Relaxed structures: P42/mnm GeO2(110) on Fm-3m HfO2(110)

3 cells of GeO2(110) on 3 of HfO2(110), with [1-10] along [1-1-2]; the film is strained by +1.2% and −0.8% in the plane and −0.2% along its normal. The learned potential PET-MAD placed the film on the substrate, for up to three pairs of terminations. DFT then relaxed up to 6 Å on each side of the interface, with the rest of the substrate held and the rest of the film rigid, and the same atoms of each slab alone.

The strained slab of P42/mnm GeO2(110) alone (36 Ge and 72 O atoms), relaxed in r2SCAN+rVV10:
108
Lattice="3.5624 5.0379 0 -7.1247 5.0379 0 0 0 32" pbc="T T F"
O 2.485 4.97 6.985
O 0.112 6.65 6.986
O -2.265 8.33 6.986
Ge 1.3 5.811 8.045
Ge -1.076 7.491 8.043
Ge -3.452 9.169 8.046
O -1.146 2.355 8.099
O -3.519 4.035 8.096
O 0.182 4.23 8.099
O -5.894 5.713 8.099
O -2.194 5.909 8.097
O -4.571 7.587 8.098
Ge 0.704 2.452 8.374
Ge -1.669 4.132 8.374
Ge -4.044 5.811 8.375
O 2.485 4.971 9.426
O 0.11 6.651 9.424
O -2.261 8.329 9.425
O 0.703 2.452 10.162
O -1.668 4.133 10.163
O -4.046 5.813 10.165
O -1.562 1.765 11.345
O -3.938 3.444 11.345
O 0.597 4.82 11.35
Ge 2.486 4.972 11.284
O -6.313 5.125 11.349
O -1.777 6.5 11.348
Ge 0.112 6.651 11.283
O -4.152 8.179 11.349
Ge -2.264 8.332 11.283
Ge -0.483 3.292 11.4
Ge -2.858 4.971 11.399
Ge -5.233 6.652 11.4
O 0.705 2.453 12.553
O -1.67 4.132 12.553
O -4.045 5.811 12.553
O 2.485 4.971 13.239
O 0.11 6.651 13.239
O -2.265 8.33 13.239
O -1.174 2.309 14.448
Ge 0.705 2.452 14.448
O -3.549 3.989 14.448
Ge -1.67 4.131 14.448
O 0.207 4.275 14.448
O -5.924 5.668 14.448
Ge -4.045 5.81 14.448
Ge 1.298 5.811 14.448
O -2.168 5.954 14.448
Ge -1.077 7.49 14.448
O -4.542 7.633 14.448
Ge -3.452 9.17 14.448
O 2.486 4.972 15.657
O 0.111 6.651 15.657
O -2.264 8.33 15.657
O 0.704 2.452 16.343
O -1.671 4.132 16.343
O -4.046 5.811 16.343
O -1.574 1.756 17.552
Ge -0.483 3.292 17.552
O -3.949 3.435 17.552
O 0.607 4.829 17.552
Ge -2.858 4.971 17.552
Ge 2.486 4.971 17.552
O -6.324 5.114 17.552
O -1.768 6.508 17.552
Ge -5.233 6.651 17.552
Ge 0.111 6.65 17.552
O -4.143 8.187 17.552
Ge -2.264 8.329 17.552
O 0.705 2.453 18.761
O -1.67 4.132 18.761
O -4.045 5.811 18.761
O 2.485 4.971 19.447
O 0.11 6.651 19.447
O -2.265 8.33 19.447
Ge 1.297 5.809 20.599
Ge -1.078 7.489 20.599
Ge -3.452 9.168 20.599
O -1.186 2.298 20.651
Ge 0.704 2.45 20.708
O -3.561 3.977 20.651
Ge -1.671 4.13 20.708
O 0.218 4.283 20.654
O -5.936 5.657 20.651
Ge -4.046 5.809 20.708
O -2.157 5.963 20.654
O -4.532 7.642 20.654
O 2.486 4.972 21.836
O 0.112 6.651 21.836
O -2.263 8.33 21.836
O 0.702 2.446 22.572
O -1.673 4.126 22.572
O -4.048 5.805 22.572
Ge 2.484 4.966 23.627
Ge 0.109 6.645 23.627
Ge -2.266 8.325 23.627
O -1.607 1.702 23.927
Ge -0.486 3.288 23.945
O -3.982 3.381 23.927
O 0.634 4.871 23.913
Ge -2.861 4.967 23.945
O -6.356 5.061 23.927
Ge -5.236 6.646 23.945
O -1.74 6.55 23.913
O -4.115 8.23 23.913
O 0.704 2.451 25.009
O -1.671 4.13 25.009
O -4.046 5.81 25.009
